Relaxed structures: GaAs0.25Sb0.75/AlAs0.25Sb0.75 on GaSb(001)

Each layer is strained to the substrate's lattice, and an alloy is one quasirandom cell.

A superlattice of the two layers (Al24As12Ga24Sb36), relaxed in r2SCAN:
96
Lattice="8.6394 0 0 0 8.6394 0 0 0 35.5717" pbc="T T T"
Ga 0.04 4.231 0.568
Ga 0.096 0.068 0.7
Ga 4.288 4.297 0.695
Ga 4.211 0.028 0.82
Sb 6.524 4.291 2.123
As 2.113 0.031 2.194
Sb 6.512 0.023 2.177
Sb 2.12 4.302 2.182
Ga 6.512 6.47 3.63
Ga 2.123 6.581 3.578
Ga 2.064 2.075 3.653
Ga 6.589 2.162 3.711
As 0.016 2.143 5.112
Sb 4.315 2.147 5.094
Sb 4.309 6.49 5.104
Sb 0.009 6.49 5.161
Ga 4.323 0.019 6.629
Ga 8.638 0.12 6.574
Ga 0.014 4.195 6.555
Ga 4.308 4.298 6.613
Sb 2.15 0.046 8.12
Sb 6.491 0.048 8.119
Sb 2.148 4.267 8.117
Sb 6.491 4.273 8.121
Ga 2.144 6.472 9.548
Ga 6.497 6.495 9.569
Ga 6.473 2.143 9.736
Ga 2.163 2.16 9.722
As 0.012 2.147 11.066
As 4.303 2.149 11.073
Sb 0.013 6.487 11.074
Sb 4.307 6.487 11.072
Ga 0.088 0.104 12.508
Ga 4.224 0.121 12.529
Ga 4.325 4.197 12.477
Ga 8.633 4.211 12.454
As 2.141 0.065 13.938
Sb 6.491 0.054 13.953
Sb 2.146 4.282 13.957
Sb 6.494 4.267 14.012
Ga 2.162 6.595 15.307
Ga 2.073 2.071 15.436
Ga 6.468 6.514 15.434
Ga 6.591 2.123 15.572
As 0.056 2.11 16.93
Sb 4.286 2.115 16.926
Sb 0.041 6.52 16.879
Sb 4.271 6.529 16.929
Al 0.039 4.22 18.263
Al 0.105 0.089 18.401
Al 4.287 4.305 18.402
Al 4.199 0.024 18.539
Sb 6.529 4.291 19.845
As 2.104 0.039 19.917
Sb 6.517 0.029 19.888
Sb 2.112 4.305 19.909
Al 2.119 6.595 21.307
Al 2.053 2.07 21.389
Al 6.51 6.475 21.37
Al 6.597 2.164 21.455
Sb 4.309 2.149 22.836
As 0.019 2.145 22.862
Sb 0.013 6.491 22.923
Sb 4.301 6.494 22.86
Al 8.638 0.132 24.336
Al 0.015 4.185 24.319
Al 4.322 0.027 24.405
Al 4.305 4.296 24.385
Sb 2.143 0.061 25.912
Sb 6.497 0.061 25.913
Sb 2.143 4.257 25.911
Sb 6.496 4.261 25.911
Al 2.143 6.476 27.351
Al 6.495 6.493 27.372
Al 2.16 2.161 27.549
Al 6.477 2.145 27.563
As 0.013 2.143 28.89
As 4.304 2.144 28.89
Sb 0.012 6.493 28.905
Sb 4.306 6.492 28.901
Al 0.095 0.113 30.347
Al 4.321 4.188 30.303
Al 8.636 4.204 30.284
Al 4.218 0.13 30.364
As 2.144 0.072 31.783
Sb 6.487 0.058 31.798
Sb 2.148 4.278 31.818
Sb 6.49 4.26 31.859
Al 2.168 6.608 33.159
Al 2.057 2.059 33.306
Al 6.466 6.511 33.297
Al 6.601 2.122 33.447
Sb 0.045 6.515 34.743
As 0.055 2.107 34.798
Sb 4.283 2.117 34.793
Sb 4.27 6.525 34.808
